Relaxed surfaces of Ti3NC (P3112)

Miller indices refer to the conventional cell with roughly a = 5.2 Å, c = 14.7 Å. A slab's termination, or an adsorbate's site, needn't be the most stable one. Unless it was free, the lattice is the bulk crystal's, which may come from another functional.

A (11-24) slab (30 C, 30 N and 90 Ti atoms), relaxed in r2SCAN with the first 60 atoms held:
150
Lattice="9.0758 0 0 0 18.0708 0 0 0 26.7952" pbc="T T F"
Ti 5.563 14.578 11.509
N 4.027 1.007 11.61
Ti 2.591 5.456 11.639
Ti 5.466 5.455 11.64
C 4.033 10.048 11.619
C 1.015 10.055 11.628
N 7.061 10.051 11.623
Ti 8.642 14.603 11.633
Ti 2.463 14.652 11.615
Ti 8.564 5.558 11.695
Ti 4.026 2.998 12.255
Ti 0.928 3.101 12.31
Ti 7.129 3.1 12.311
N 8.565 7.549 12.339
Ti 4.104 12.024 12.317
Ti 7 11.975 12.334
N 2.524 16.576 12.327
C 5.553 16.572 12.321
C 8.571 16.579 12.331
Ti 1.025 12.049 12.441
Ti 8.56 9.571 12.94
Ti 2.584 0.428 13.039
Ti 5.483 0.476 13.018
C 1.009 5.038 13.042
N 4.029 5.038 13.042
C 7.046 5.038 13.042
Ti 2.584 9.648 13.045
N 1.021 14.073 13.042
Ti 8.56 0.504 13.144
Ti 5.483 9.599 13.066
Ti 1.025 16.097 13.643
N 8.565 2.526 13.745
Ti 7 16.171 13.75
Ti 0.928 6.975 13.774
Ti 7.129 6.976 13.773
Ti 4.026 7.077 13.829
N 2.524 11.57 13.757
C 5.553 11.574 13.763
C 8.571 11.567 13.753
Ti 4.104 16.122 13.767
Ti 8.564 4.518 14.389
Ti 2.591 4.619 14.445
Ti 5.466 4.62 14.444
C 1.015 0.02 14.456
C 4.033 0.027 14.465
N 7.061 0.024 14.461
N 4.027 9.069 14.474
Ti 2.463 13.494 14.469
Ti 8.642 13.544 14.451
Ti 5.563 13.568 14.575
Ti 4.022 11.09 15.074
Ti 7.122 1.947 15.173
Ti 0.945 1.995 15.152
C 2.508 6.557 15.176
C 5.547 6.557 15.176
N 8.567 6.557 15.176
Ti 0.945 11.119 15.2
Ti 7.122 11.167 15.18
N 5.559 15.592 15.176
Ti 4.022 2.024 15.278
Ti 8.571 2.589 7.549
C 4.039 7.14 7.515
N 8.566 4.477 8.147
Ti 0.882 0.075 8.172
Ti 7.216 0.081 8.163
Ti 7.083 8.838 8.167
Ti 4.048 8.97 8.177
Ti 0.997 9.105 8.239
N 2.513 13.622 8.231
C 5.715 13.721 8.16
Ti 8.57 6.415 8.612
C 1.064 2.028 8.712
C 7.006 2.025 8.713
Ti 2.624 6.622 8.806
Ti 5.472 6.584 8.797
N 0.962 10.969 8.844
Ti 2.476 15.402 8.812
Ti 5.654 15.529 8.833
Ti 8.557 15.599 8.879
Ti 1.101 12.921 9.213
Ti 4.154 13.118 9.241
Ti 0.935 3.942 9.51
Ti 7.132 3.942 9.518
N 2.52 8.54 9.473
C 5.561 8.542 9.469
C 8.58 8.482 9.451
Ti 6.989 13.108 9.496
N 8.579 17.582 9.524
Ti 4.028 4.072 9.576
C 4.041 15.092 10.106
Ti 8.573 1.506 10.18
Ti 2.556 1.584 10.184
Ti 5.509 1.587 10.179
N 4.027 6.037 10.188
Ti 2.466 10.472 10.212
Ti 8.622 10.501 10.188
C 0.999 14.993 10.157
N 7.097 15.03 10.205
Ti 5.554 10.524 10.301
N 5.551 12.555 10.842
C 2.526 3.519 10.895
C 5.532 3.519 10.893
N 8.571 3.537 10.925
Ti 0.955 8.075 10.911
Ti 4.031 8.061 10.857
Ti 7.119 8.11 10.908
Ti 0.949 17.033 10.904
Ti 7.129 16.999 10.922
Ti 4.027 17.059 10.994
Ti 5.55 17.62 15.78
N 4.026 4.035 15.921
Ti 8.57 8.599 15.871
N 7.097 13.125 15.887
C 0.999 13.157 15.928
Ti 8.621 17.641 15.892
Ti 2.466 17.675 15.873
Ti 2.614 8.461 15.994
Ti 5.444 8.46 15.998
C 4.035 13.069 15.973
Ti 4.028 6.084 16.536
N 2.512 1.537 16.624
C 5.562 1.528 16.632
C 8.58 1.588 16.628
Ti 0.91 6.127 16.569
Ti 7.155 6.126 16.564
N 8.577 10.577 16.625
Ti 6.984 15.057 16.571
Ti 4.149 15.053 16.813
Ti 1.095 15.236 16.866
N 4.03 7.949 17.126
Ti 8.561 12.577 17.196
N 0.957 17.182 17.24
Ti 2.621 3.452 17.279
Ti 5.466 3.486 17.293
C 0.987 8.059 17.316
C 7.077 8.061 17.317
Ti 5.642 12.66 17.256
Ti 2.484 12.776 17.277
Ti 8.567 3.655 17.478
Ti 0.994 0.968 17.846
N 2.52 14.557 17.844
Ti 4.045 1.103 17.932
Ti 7.09 1.221 17.918
N 8.562 5.572 17.932
C 5.706 14.473 17.911
Ti 0.865 9.979 18.004
Ti 7.213 9.977 17.995
Ti 8.57 7.56 18.547
C 4.034 2.938 18.581
N 8.578 9.457 19.199

A (2-1-14) slab (30 C, 30 N and 90 Ti atoms), relaxed in r2SCAN:
150
Lattice="9.0758 0 0 0 18.0708 0 0 0 23.4143" pbc="T T F"
C 1 1.92 7.346
C 4.043 7.946 7.327
C 1.005 14.005 7.341
C 7.058 14.008 7.34
C 4.039 1.961 7.387
N 7.061 1.965 7.403
N 1.006 4.946 7.366
C 1.004 7.991 7.376
N 7.058 7.991 7.387
N 4.04 10.973 7.354
N 4.034 13.979 7.431
N 4.035 16.979 7.369
Ti 5.46 0.438 7.531
Ti 8.535 0.598 7.521
Ti 2.412 3.398 7.537
Ti 8.66 6.474 7.519
Ti 5.582 6.617 7.508
Ti 2.631 9.43 7.523
Ti 2.602 12.537 7.548
Ti 5.465 12.541 7.549
Ti 8.57 12.597 7.497
Ti 2.593 0.472 7.563
Ti 5.581 3.313 7.567
Ti 8.688 3.416 7.584
Ti 2.449 6.505 7.552
Ti 8.542 9.34 7.558
Ti 5.433 9.443 7.558
Ti 2.628 15.433 7.588
Ti 5.434 15.431 7.594
Ti 8.565 15.411 7.553
Ti 6.985 1.901 9.542
Ti 7.132 7.931 9.528
Ti 0.941 13.947 9.534
Ti 7.123 13.946 9.532
N 2.521 0.43 9.588
C 5.539 0.413 9.606
C 8.564 0.446 9.577
Ti 1.026 1.848 9.598
Ti 4.096 1.922 9.567
N 5.548 3.443 9.58
Ti 4.102 4.971 9.593
Ti 7.005 4.99 9.639
Ti 1.036 5.051 9.568
C 8.579 6.442 9.594
N 2.523 6.459 9.578
C 5.557 6.479 9.565
Ti 4.018 7.882 9.585
Ti 0.951 7.952 9.552
N 8.576 9.469 9.574
Ti 0.933 11.025 9.624
Ti 4.028 11.025 9.553
Ti 7.13 11.021 9.627
C 2.51 12.471 9.584
C 5.552 12.466 9.586
N 8.57 12.482 9.587
Ti 4.033 13.913 9.63
N 8.565 15.484 9.584
Ti 0.943 17.002 9.599
Ti 7.115 17.027 9.644
Ti 4.007 17.089 9.575
Ti 2.459 0.376 11.623
Ti 2.582 6.414 11.616
Ti 2.585 12.417 11.639
Ti 5.48 12.414 11.647
Ti 5.56 0.288 11.741
Ti 8.633 0.413 11.663
N 1.022 1.918 11.707
Ti 5.56 3.547 11.673
C 1.016 4.933 11.702
C 4.029 4.941 11.707
N 7.059 4.935 11.704
Ti 8.56 6.325 11.735
Ti 5.49 6.454 11.65
N 4.027 7.953 11.69
Ti 8.568 9.513 11.663
C 1.012 10.953 11.707
N 4.031 10.953 11.707
C 7.051 10.953 11.707
N 4.027 13.954 11.725
Ti 8.56 15.581 11.679
C 1.016 16.973 11.712
C 4.029 16.966 11.708
N 7.059 16.972 11.71
Ti 8.633 3.423 11.751
Ti 2.459 3.46 11.791
Ti 2.585 9.489 11.775
Ti 5.48 9.492 11.768
Ti 8.568 12.394 11.751
Ti 2.582 15.493 11.798
Ti 5.49 15.453 11.764
N 5.548 0.393 13.834
Ti 4.096 1.914 13.847
Ti 1.026 1.988 13.816
N 2.521 3.406 13.827
C 5.539 3.423 13.808
C 8.564 3.39 13.837
Ti 4.007 4.817 13.839
Ti 0.943 4.904 13.815
Ti 7.115 4.88 13.771
N 8.565 6.422 13.83
Ti 4.033 7.994 13.784
C 2.51 9.436 13.83
C 5.552 9.441 13.829
N 8.57 9.424 13.828
Ti 0.933 10.882 13.79
Ti 7.13 10.886 13.788
N 8.576 12.438 13.841
Ti 4.018 14.025 13.829
N 2.523 15.448 13.837
C 5.557 15.428 13.849
C 8.579 15.465 13.821
Ti 1.036 16.856 13.846
Ti 4.102 16.935 13.821
Ti 7.005 16.917 13.775
Ti 6.985 1.935 13.872
Ti 0.941 7.959 13.88
Ti 7.123 7.961 13.882
Ti 4.028 10.882 13.861
Ti 0.951 13.955 13.862
Ti 7.132 13.976 13.886
Ti 8.688 0.42 15.83
Ti 5.581 0.523 15.848
Ti 2.628 6.474 15.827
Ti 5.434 6.476 15.82
Ti 2.412 0.438 15.878
Ti 8.535 3.238 15.893
Ti 2.593 3.364 15.852
Ti 5.46 3.398 15.883
Ti 8.565 6.496 15.861
Ti 8.57 9.31 15.917
Ti 2.602 9.37 15.866
Ti 5.465 9.366 15.865
Ti 2.631 12.477 15.891
Ti 5.433 12.464 15.856
Ti 8.542 12.567 15.856
Ti 5.582 15.29 15.906
Ti 2.449 15.402 15.862
Ti 8.66 15.432 15.895
C 4.039 1.875 16.027
N 7.061 1.871 16.011
N 4.035 4.927 16.046
N 4.034 7.927 15.983
C 1.004 13.916 16.038
N 7.058 13.916 16.027
N 1.006 16.961 16.048
C 1 1.916 16.068
C 1.005 7.901 16.074
C 7.058 7.899 16.074
N 4.04 10.934 16.06
C 4.043 13.961 16.088

A (0001) slab (6 C, 6 N and 18 Ti atoms), relaxed in r2SCAN with the first 10 atoms held:
30
Lattice="5.2399 0 0 -2.6199 4.5379 0 0 0 28.1729" pbc="T T F"
N 1.736 4.027 12.257
Ti -1.824 4.026 13.506
Ti 3.52 0.928 13.557
Ti 0.901 2.591 13.556
C 0 1.009 14.711
C 2.62 2.508 14.711
N 0 4.029 14.711
Ti 1.72 0.928 15.864
Ti -0.901 2.591 15.866
Ti 1.824 4.026 15.916
N 0.025 1.07 7.544
Ti 1.822 4.184 8.548
Ti 1.623 1.047 8.634
Ti -0.791 2.444 8.634
C 3.509 1.033 9.787
N 0.871 2.534 9.796
C -1.749 4.066 9.787
Ti -0.041 0.959 11.041
Ti 2.569 2.6 10.96
Ti 0.082 4.04 10.962
N -1.736 4.026 17.155
Ti 0.046 0.944 18.434
Ti 2.676 2.569 18.439
Ti -0.063 4.017 18.438
C 1.759 1.002 19.641
N -0.862 2.511 19.62
C 1.757 4.025 19.643
Ti 3.515 1.02 20.717
Ti 0.86 2.514 20.716
Ti -1.726 4.01 20.783

A (0001) slab (12 C, 12 N and 36 Ti atoms), relaxed in r2SCAN with the first 22 atoms held:
60
Lattice="5.2399 0 0 0 9.0758 0 0 0 29.4217" pbc="T T F"
N 0 1.021 12.257
N 2.62 5.559 12.257
Ti 1.779 4.104 13.506
Ti 4.399 8.642 13.506
Ti 1.664 1.025 13.557
Ti 4.413 2.463 13.556
Ti 4.284 5.563 13.557
Ti 1.793 7 13.556
C 3.482 1.015 14.711
N 0.869 2.524 14.711
C 3.494 4.033 14.711
C 0.862 5.553 14.711
N 3.489 7.061 14.711
C 0.874 8.571 14.711
Ti 5.195 0.945 15.916
Ti 2.564 2.584 15.864
Ti 0.074 4.022 15.866
Ti 2.575 5.483 15.916
Ti 5.184 7.122 15.864
Ti 2.694 8.56 15.866
N 1.736 4.027 17.164
N 4.356 8.565 17.164
N 0.903 8.551 7.553
Ti 0.057 0.903 8.537
Ti 2.639 5.543 8.638
Ti 0.07 7.156 8.607
Ti 2.513 8.565 8.622
Ti 2.674 2.53 8.704
Ti 5.226 4.008 8.694
C 1.757 1.01 9.802
N 4.373 2.526 9.785
C 1.753 4.034 9.772
C 4.372 5.542 9.761
N 1.754 7.064 9.801
C 4.384 8.571 9.788
Ti 3.588 1.023 10.964
Ti 0.823 2.463 10.965
Ti 3.464 4.101 11.001
Ti 0.945 5.562 10.964
Ti 3.466 7 10.964
Ti 0.854 8.638 11.026
Ti 3.418 4.024 18.392
Ti 0.805 8.562 18.429
Ti 3.533 0.937 18.452
Ti 0.89 2.594 18.457
Ti 0.887 5.459 18.46
Ti 3.537 7.118 18.45
C 2.626 2.512 19.619
N 5.235 4.027 19.635
C 2.625 5.54 19.62
N 2.623 8.565 19.624
C 0.008 0.994 19.663
C 0.01 7.058 19.663
Ti 1.755 0.978 20.718
Ti 1.759 7.077 20.717
Ti 4.338 2.623 20.818
Ti 4.335 5.431 20.817
Ti 4.354 8.564 20.791
Ti 1.879 4.025 20.872
N 3.521 4.026 21.871

A (2-1-13) slab (30 C, 30 N and 90 Ti atoms), relaxed in r2SCAN with the first 56 atoms held:
150
Lattice="9.0758 0 0 4.5379 16.6885 0 0 0 26.1312" pbc="T T F"
Ti 8.642 10.156 10.914
Ti 11.538 10.193 10.95
N 10.097 8.658 11.068
Ti 2.463 7.123 11.185
Ti 8.642 7.16 11.221
Ti 5.563 7.06 11.299
C 4.033 5.671 11.452
N 7.061 5.669 11.457
C 10.091 5.665 11.463
Ti 8.56 4.276 11.614
Ti 2.584 4.215 11.73
Ti 5.483 4.175 11.696
N 4.027 2.678 11.848
Ti 2.591 1.139 11.973
Ti 5.466 1.138 11.972
Ti 8.564 1.134 12.088
C 5.547 16.385 12.223
N 8.567 16.385 12.223
C 11.584 16.385 12.223
Ti 13.102 14.947 12.358
Ti 7.129 14.942 12.474
Ti 10.004 14.944 12.474
N 8.565 13.403 12.599
Ti 7.122 11.866 12.717
Ti 4.022 11.806 12.832
Ti 10.021 11.906 12.751
C 5.553 10.416 12.983
C 8.571 10.411 12.994
N 11.599 10.413 12.99
Ti 10.101 9.021 13.147
Ti 4.104 8.922 13.225
Ti 7 8.959 13.261
N 5.559 7.424 13.379
Ti 4.104 5.926 13.533
Ti 7 5.889 13.496
Ti 10.101 5.826 13.61
N 2.524 4.435 13.768
C 5.553 4.431 13.774
C 8.571 4.437 13.764
Ti 4.022 3.042 13.925
Ti 0.945 2.941 14.007
Ti 7.122 2.981 14.041
N 8.565 1.445 14.159
Ti 5.466 16.593 14.284
Ti 11.667 16.594 14.284
Ti 8.564 16.589 14.4
C 7.046 15.151 14.534
C 10.085 15.151 14.534
N 13.104 15.151 14.534
Ti 8.564 13.713 14.669
Ti 5.466 13.71 14.785
Ti 11.667 13.708 14.785
N 4.027 12.169 14.91
Ti 11.66 10.632 15.028
Ti 8.56 10.572 15.144
Ti 5.483 10.672 15.062
C 1.003 2.087 7.51
C 7.047 2.107 7.509
N 4.032 2.073 7.585
Ti 2.543 3.413 7.566
Ti 5.5 3.437 7.598
Ti 8.57 3.521 7.579
Ti 2.597 0.642 7.913
Ti 5.466 0.656 7.91
Ti 8.559 0.722 7.874
N 8.577 15.797 7.919
C 8.582 12.818 8.274
C 5.541 12.884 8.315
N 11.595 12.88 8.324
Ti 4.002 14.25 8.326
Ti 7.169 14.309 8.282
Ti 9.975 14.326 8.314
Ti 4.117 11.406 8.644
Ti 10.122 11.53 8.625
N 5.539 9.88 8.683
Ti 6.987 11.432 8.68
Ti 6.955 8.383 9.047
C 5.533 6.904 9.059
N 2.526 6.971 9.095
C 8.578 6.959 9.05
Ti 10.116 8.324 9.076
Ti 4.145 8.398 9.078
Ti 10.033 5.484 9.333
Ti 3.984 5.582 9.306
Ti 7.12 5.513 9.384
N 8.574 3.918 9.538
Ti 0.958 2.374 9.689
Ti 7.103 2.376 9.688
Ti 4.025 2.357 9.772
C 2.512 0.899 9.935
C 5.543 0.899 9.936
N 8.567 0.931 9.945
Ti 8.565 16.163 10.087
Ti 5.469 16.176 10.163
Ti 11.663 16.173 10.164
N 4.035 14.629 10.306
Ti 5.488 13.126 10.475
Ti 8.556 13.052 10.522
Ti 11.667 13.099 10.455
C 4.038 11.632 10.703
N 7.062 11.645 10.692
C 10.092 11.658 10.683
Ti 5.572 10.256 10.859
C 4.033 9.166 15.293
N 7.064 9.18 15.29
C 10.088 9.192 15.276
Ti 2.455 7.725 15.52
Ti 8.639 7.703 15.498
Ti 5.569 7.775 15.458
N 10.094 6.201 15.669
Ti 2.475 4.664 15.801
Ti 8.641 4.706 15.845
Ti 5.57 4.615 15.885
C 4.043 3.23 16.045
C 1.018 3.21 16.068
N 7.063 3.226 16.065
Ti 8.558 1.839 16.231
Ti 5.497 1.732 16.301
Ti 2.586 1.759 16.298
N 4.04 0.216 16.488
Ti 7.124 15.297 16.621
Ti 10.008 15.29 16.607
Ti 13.102 15.238 16.848
Ti 4.025 12.427 16.909
Ti 7.167 12.439 16.909
Ti 9.969 12.44 16.897
C 5.561 13.819 16.929
C 11.572 13.821 16.931
N 8.569 13.888 16.864
Ti 7.134 9.393 17.303
Ti 10.007 9.422 17.336
N 8.575 10.941 17.313
Ti 4.001 9.286 17.351
Ti 4.146 6.499 17.658
Ti 6.955 6.517 17.694
Ti 10.122 6.578 17.655
N 2.528 7.942 17.651
C 8.581 7.94 17.664
C 5.54 8.003 17.699
Ti 1.063 3.428 18.115
Ti 4.108 3.523 18.092
Ti 6.982 3.512 18.064
N 5.541 5.031 18.059
Ti 3.987 0.704 18.426
C 5.522 2.047 18.443
N 2.547 2.066 18.427
Ti 0.917 0.658 18.517
C 8.59 2.179 18.515
Ti 7.184 0.681 18.567
N 13.127 16.106 18.579

A (2-1-11) slab (24 C, 24 N and 72 Ti atoms), relaxed in r2SCAN with the first 48 atoms held:
120
Lattice="9.0758 0 0 4.5379 14.953 0 0 0 24.4519" pbc="T T F"
C 2.508 1.039 10.643
C 5.547 1.039 10.643
N 8.567 1.039 10.643
C 4.033 6.023 10.642
N 7.061 6.022 10.647
C 5.553 11.009 10.631
C 8.571 11.007 10.643
N 11.599 11.008 10.638
C 10.091 6.021 10.654
Ti 8.56 4.746 11.227
Ti 10.101 9.733 11.218
Ti 8.564 14.666 11.215
Ti 5.483 4.676 11.336
Ti 4.104 9.662 11.323
Ti 7 9.709 11.346
Ti 5.466 14.698 11.327
Ti 11.667 14.697 11.327
Ti 2.584 4.724 11.356
N 4.027 3.299 11.943
N 5.559 8.285 11.932
N 4.027 13.272 11.921
Ti 2.591 1.874 12.538
Ti 5.466 1.873 12.538
Ti 4.104 6.909 12.542
Ti 7 6.862 12.518
Ti 11.66 11.847 12.509
Ti 5.483 11.895 12.529
Ti 8.564 1.905 12.649
Ti 10.101 6.838 12.646
Ti 8.56 11.825 12.637
C 1.009 0.579 13.222
N 4.029 0.579 13.222
C 7.046 0.579 13.222
N 2.524 5.563 13.226
C 5.553 5.562 13.233
C 8.571 5.564 13.222
C 4.033 10.548 13.222
N 7.061 10.549 13.218
C 10.091 10.55 13.211
Ti 4.022 4.287 13.807
Ti 5.563 9.274 13.798
Ti 13.102 14.207 13.795
Ti 10.021 4.217 13.915
Ti 7.122 4.265 13.935
Ti 8.642 9.203 13.902
Ti 11.538 9.25 13.926
Ti 7.129 14.238 13.906
Ti 10.004 14.239 13.906
Ti 7.015 7.722 7.541
Ti 11.654 12.73 7.548
Ti 2.54 2.748 7.59
Ti 5.5 2.806 7.637
Ti 8.571 2.849 7.611
Ti 4.06 7.816 7.649
Ti 10.115 7.801 7.645
Ti 5.536 12.781 7.621
Ti 8.542 12.773 7.632
C 1.002 1.484 7.964
N 4.033 1.507 8.039
C 7.04 1.511 7.964
C 5.523 6.426 7.965
N 2.52 6.531 8.049
C 8.575 6.479 7.979
C 4.059 11.41 7.952
N 7.068 11.5 8.037
C 10.09 11.473 7.972
Ti 2.582 0.219 8.731
Ti 5.478 0.239 8.726
Ti 8.549 0.239 8.657
Ti 10.047 5.186 8.719
Ti 3.976 5.251 8.668
Ti 5.608 10.227 8.667
Ti 8.618 10.175 8.71
Ti 11.552 10.19 8.75
Ti 7.106 5.2 8.769
N 8.577 3.774 9.384
N 10.079 8.765 9.382
N 8.578 13.746 9.368
Ti 0.949 2.349 9.984
Ti 7.11 2.35 9.989
Ti 2.461 7.346 10.008
Ti 5.565 7.317 10.038
Ti 8.623 7.376 9.998
Ti 4.023 12.305 10.035
Ti 7.121 12.333 9.994
Ti 10.039 12.362 9.986
Ti 4.022 2.383 10.065
N 8.572 2.834 14.529
N 10.082 7.823 14.51
N 8.578 12.806 14.496
Ti 0.949 1.388 15.127
Ti 7.107 1.403 15.127
Ti 2.45 6.389 15.099
Ti 8.619 6.424 15.141
Ti 7.131 11.369 15.074
Ti 10.045 11.403 15.127
Ti 5.603 6.354 15.329
Ti 3.987 11.337 15.346
Ti 4.008 1.396 15.37
N 8.566 0.177 15.822
N 7.086 5.073 15.848
N 11.584 10.038 15.84
C 2.519 0.058 15.891
C 5.515 0.08 15.891
C 10.049 5.135 15.908
C 4.026 5.178 15.865
C 8.619 10.128 15.906
C 5.564 10.154 15.851
Ti 8.541 3.823 16.269
Ti 4.15 8.722 16.34
Ti 10.123 8.797 16.266
Ti 8.567 13.696 16.294
Ti 5.406 13.754 16.328
Ti 5.448 3.783 16.393
Ti 2.627 3.861 16.446
Ti 6.964 8.854 16.445
Ti 11.705 13.813 16.373
N 4.026 2.652 16.845
N 5.597 7.621 16.829
N 3.986 12.604 16.849

A (10-12) slab (18 C, 18 N and 54 Ti atoms), relaxed in r2SCAN with the first 30 atoms held:
90
Lattice="5.2399 0 0 0 17.2944 0 0 0 25.6803" pbc="T T F"
N 0 3.617 11.223
N 1.751 9.386 11.216
C 3.482 15.153 11.213
Ti 0.901 1.88 11.841
Ti 4.399 13.367 11.814
Ti 1.824 4.642 11.857
Ti 2.665 7.532 11.928
Ti 3.446 10.337 11.874
Ti 5.195 16.142 11.905
C 2.62 2.819 12.517
N 3.504 5.705 12.511
C 4.378 8.594 12.5
C 0.874 14.356 12.506
Ti 4.339 3.846 13.053
Ti 0.956 9.582 13.097
Ti 2.694 15.333 13.122
Ti 5.166 6.808 13.197
Ti 1.793 12.548 13.237
Ti 3.52 1.008 13.257
C 0 2.032 13.793
C 1.746 7.797 13.794
N 2.62 10.686 13.783
N 3.489 13.563 13.792
N 4.356 16.441 13.799
Ti 5.184 14.577 14.345
Ti 2.676 6.055 14.422
Ti 3.461 8.86 14.366
Ti 0.796 0.209 14.455
Ti 1.72 2.972 14.467
Ti 4.284 11.795 14.461
C 1.078 0.205 7.461
N 2.929 6.012 7.498
N 4.589 11.71 7.495
Ti 1.773 15.795 8.046
Ti 2.599 1.192 8.11
Ti 3.553 4.355 8.058
Ti 4.444 6.99 8.147
Ti 0.049 9.954 8.112
Ti 0.797 12.681 8.114
C 0.048 5.199 8.604
N 0.877 8.114 8.618
C 1.72 10.962 8.667
C 3.461 16.728 8.652
Ti 1.745 6.272 9.025
Ti 3.556 11.923 9.12
Ti 0.065 0.42 9.165
Ti 0.896 3.432 9.407
Ti 2.5 9.195 9.352
Ti 4.376 14.958 9.387
N 1.727 1.53 9.906
C 2.623 4.466 9.91
C 4.341 10.18 9.925
N 5.207 13.055 9.891
N 0.846 15.96 9.911
Ti 3.419 2.609 10.583
Ti 4.357 5.381 10.639
Ti 0.038 8.423 10.582
Ti 0.808 11.232 10.576
Ti 1.661 14.184 10.589
Ti 2.552 16.971 10.551
N 2.615 1.229 15.09
N 4.357 7.006 15.076
C 0.851 12.77 15.07
Ti 4.443 2.237 15.724
Ti 0.82 7.97 15.69
Ti 1.778 10.974 15.667
Ti 2.583 13.764 15.728
Ti 3.514 16.754 15.703
Ti 0.063 5.165 15.768
C 0.016 0.392 16.381
N 0.905 3.332 16.385
C 1.775 6.223 16.358
C 3.509 11.964 16.37
Ti 1.739 1.421 16.932
Ti 2.576 4.457 17.043
Ti 3.604 7.228 16.982
Ti 0.096 12.929 17.021
Ti 4.463 10.152 17.079
Ti 0.935 15.864 17.098
C 4.389 5.429 17.712
N 0.023 8.323 17.675
N 0.894 11.175 17.69
N 1.753 14.042 17.702
C 2.58 16.947 17.773
Ti 1.688 9.374 17.987
Ti 0.053 3.667 18.14
Ti 2.559 12.239 18.111
Ti 3.4 15.119 18.083
Ti 4.353 0.548 18.199
Ti 0.839 6.532 18.159

A (2-1-12) slab (30 C, 30 N and 90 Ti atoms), relaxed in r2SCAN:
150
Lattice="9.0758 0 0 0 15.6264 0 0 0 27.1966" pbc="T T F"
Ti 2.577 11.647 7.561
Ti 5.541 11.676 7.636
Ti 8.537 11.669 7.641
C 1.018 10.343 7.804
C 4.055 10.278 7.76
N 7.068 10.318 7.823
N 8.527 2.265 8.046
Ti 7.16 1.011 8.333
Ti 5.579 9.029 8.349
Ti 0.866 1.054 8.367
Ti 4.024 1.059 8.39
Ti 8.651 8.949 8.386
Ti 2.474 8.961 8.419
N 1.015 7.481 8.636
N 8.562 15.241 8.64
C 2.53 15.315 8.57
C 5.498 15.279 8.56
Ti 4.004 13.931 9.036
Ti 0.951 13.927 9.094
Ti 7.099 13.904 9.094
Ti 5.569 6.029 9.245
Ti 2.429 6.069 9.182
Ti 8.683 6.118 9.238
C 1.018 4.65 9.409
C 4.044 4.66 9.39
N 7.054 4.723 9.439
N 8.58 12.399 9.491
Ti 8.528 3.365 9.686
Ti 5.489 3.249 9.893
Ti 2.583 3.283 9.926
Ti 0.973 10.944 9.902
Ti 7.118 10.912 9.9
Ti 4.029 10.892 9.951
N 4.033 1.717 10.277
N 2.532 9.518 10.367
C 5.556 9.528 10.358
C 8.585 9.512 10.381
Ti 2.578 0.199 10.68
Ti 5.477 0.193 10.673
Ti 1.037 8.177 10.743
Ti 8.558 0.173 10.795
Ti 4.101 8.102 10.789
Ti 7.01 8.136 10.833
C 1.013 14.41 11.116
N 4.027 14.426 11.122
C 7.04 14.403 11.113
N 5.556 6.637 11.175
Ti 6.997 5.137 11.505
Ti 4.102 5.175 11.54
Ti 8.566 13.016 11.466
Ti 1.015 5.096 11.582
Ti 2.587 13.044 11.598
Ti 5.467 13.043 11.59
N 2.519 3.727 11.919
C 5.552 3.717 11.933
C 8.566 3.718 11.883
N 4.027 11.542 11.957
Ti 0.943 2.291 12.348
Ti 4.018 2.375 12.257
Ti 2.592 10.038 12.332
Ti 7.12 2.329 12.376
Ti 5.487 10.084 12.357
Ti 8.56 9.988 12.46
N 8.565 0.821 12.75
C 1.016 8.643 12.822
C 4.032 8.646 12.826
N 7.063 8.64 12.828
Ti 0.928 14.931 13.129
Ti 7.127 14.931 13.127
Ti 5.562 7.289 13.164
Ti 4.029 14.939 13.231
Ti 2.461 7.239 13.29
Ti 8.635 7.201 13.263
N 1.016 5.732 13.598
C 2.508 13.545 13.598
C 5.549 13.545 13.598
N 8.567 13.545 13.598
Ti 2.461 4.225 13.907
Ti 8.635 4.263 13.934
Ti 5.562 4.175 14.033
Ti 4.029 12.151 13.965
Ti 0.928 12.159 14.068
Ti 7.127 12.159 14.069
C 1.016 2.821 14.375
C 4.032 2.818 14.371
N 7.063 2.825 14.369
N 8.565 10.643 14.447
Ti 8.56 1.476 14.736
Ti 5.487 1.38 14.84
Ti 7.12 9.136 14.821
Ti 0.943 9.173 14.848
Ti 2.592 1.426 14.865
Ti 4.018 9.089 14.94
N 4.027 15.548 15.239
N 2.519 7.737 15.278
C 5.552 7.747 15.264
C 8.566 7.746 15.314
Ti 1.015 6.368 15.614
Ti 2.587 14.047 15.599
Ti 5.467 14.047 15.607
Ti 4.102 6.29 15.656
Ti 6.997 6.328 15.692
Ti 8.566 14.075 15.731
N 5.556 4.827 16.021
C 1.013 12.68 16.08
N 4.027 12.664 16.074
C 7.04 12.687 16.083
Ti 7.01 3.329 16.363
Ti 4.101 3.362 16.407
Ti 8.558 11.291 16.402
Ti 1.037 3.287 16.453
Ti 2.578 11.265 16.516
Ti 5.477 11.271 16.524
N 2.532 1.946 16.83
C 5.556 1.936 16.838
C 8.585 1.952 16.815
N 4.033 9.747 16.919
Ti 4.029 0.573 17.246
Ti 0.973 0.52 17.295
Ti 7.118 0.552 17.296
Ti 2.583 8.181 17.271
Ti 5.489 8.216 17.304
Ti 8.528 8.099 17.51
N 8.58 14.691 17.706
N 7.054 6.741 17.757
C 1.018 6.814 17.787
C 4.044 6.804 17.807
Ti 8.683 5.346 17.958
Ti 2.429 5.395 18.015
Ti 5.569 5.435 17.952
Ti 0.951 13.164 18.102
Ti 7.099 13.187 18.103
Ti 4.004 13.159 18.161
N 1.015 3.983 18.561
C 2.53 11.776 18.627
C 5.498 11.811 18.637
N 8.562 11.85 18.557
Ti 5.579 2.435 18.848
Ti 2.474 2.503 18.778
Ti 8.651 2.515 18.811
Ti 0.866 10.41 18.83
Ti 4.024 10.405 18.806
Ti 7.16 10.453 18.863
N 8.527 9.199 19.151
C 1.018 1.121 19.393
N 7.068 1.147 19.373
C 4.055 1.186 19.436
Ti 2.577 15.443 19.636
Ti 5.541 15.415 19.561
Ti 8.537 15.421 19.555
